Relaxed crystal structures

Nb5B6 (Cmmm), relaxed in r2SCAN+rVV10:
{"group": "Cmmm", "cell": {"a": 3.15, "b": 22.769, "c": 3.3}, "sites": [["Nb", "2a", 0, 0, 0], ["Nb", "4i", 0, 0.3857, 0], ["Nb", "4j", 0, 0.1943, 0.5], ["B", "4i", 0, 0.2727, 0], ["B", "4j", 0, 0.0818, 0.5], ["B", "4j", 0, 0.4604, 0.5]]}

NbB3 (C2/c), relaxed in r2SCAN+rVV10:
{"group": "C2/c", "cell": {"a": 5.342, "b": 3.075, "c": 16.819, "beta": 93.39}, "sites": [["Nb", "8f", 0.0178, 0.0436, 0.3484], ["B", "8f", 0.1175, 0.4567, 0.55], ["B", "8f", 0.1671, 0.4567, 0.75], ["B", "8f", 0.21, 0.4401, 0.9501]]}

Nb2B (I4/mcm), relaxed in r2SCAN+rVV10:
{"group": "I4/mcm", "cell": {"a": 5.786, "c": 4.895}, "sites": [["Nb", "8h", 0.167, 0.667, 0], ["B", "4a", 0, 0, 0.25]]}

Nb2B3 (Cmcm), relaxed in r2SCAN+rVV10:
{"group": "Cmcm", "cell": {"a": 3.303, "b": 19.462, "c": 3.125}, "sites": [["Nb", "4c", 0, 0.0689, 0.25], ["Nb", "4c", 0, 0.7974, 0.25], ["B", "4c", 0, 0.3844, 0.25], ["B", "4c", 0, 0.477, 0.25], ["B", "4c", 0, 0.6653, 0.25]]}

Nb3B2 (P4/mbm), relaxed in r2SCAN+rVV10:
{"group": "P4/mbm", "cell": {"a": 6.196, "c": 3.29}, "sites": [["Nb", "2a", 0, 0, 0], ["Nb", "4h", 0.1785, 0.6785, 0.5], ["B", "4g", 0.3945, 0.8945, 0]]}

Nb3B4 (Immm), relaxed in r2SCAN+rVV10:
{"group": "Immm", "cell": {"a": 3.142, "b": 3.297, "c": 14.076}, "sites": [["Nb", "2a", 0, 0, 0], ["Nb", "4j", 0.5, 0, 0.1851], ["B", "4i", 0, 0, 0.4358], ["B", "4j", 0.5, 0, 0.3677]]}

NbB (Cmcm), relaxed in r2SCAN+rVV10:
{"group": "Cmcm", "cell": {"a": 3.294, "b": 8.729, "c": 3.162}, "sites": [["Nb", "4c", 0, 0.1454, 0.25], ["B", "4c", 0, 0.4415, 0.25]]}
